Relaxed structures from a DFT study of gaseous SiCl2I; name: dichloroiodosilyl radical

They can include metastable forms and fragments. An ion may have rearranged or come apart. Learned potentials proposed many of the starting structures.

The neutral form of SiCl2I (2 Cl, 1 I and 1 Si atoms, doublet), relaxed in ωB97X-D3(BJ):
4
pbc="F F F"
Si -0.224 -0.495 -0.069
Cl -1.555 0.538 1.085
Cl -0.196 0.347 -1.93
I 1.975 -0.389 0.914

The cation of SiCl2I (2 Cl, 1 I and 1 Si atoms, charge +1, singlet), relaxed in ωB97X-D3(BJ):
4
pbc="F F F"
Si -0.055 0.019 -0.026
Cl -1.646 0.333 1.065
Cl -0.228 0.287 -1.954
I 1.93 -0.639 0.916

The anion of SiCl2I (2 Cl, 1 I and 1 Si atoms, charge -1, singlet), relaxed in ωB97X-D3(BJ):
4
pbc="F F F"
Si -0.41 -0.765 -0.069
Cl -1.445 0.803 1.024
Cl -0.094 0.346 -1.911
I 1.949 -0.383 0.956
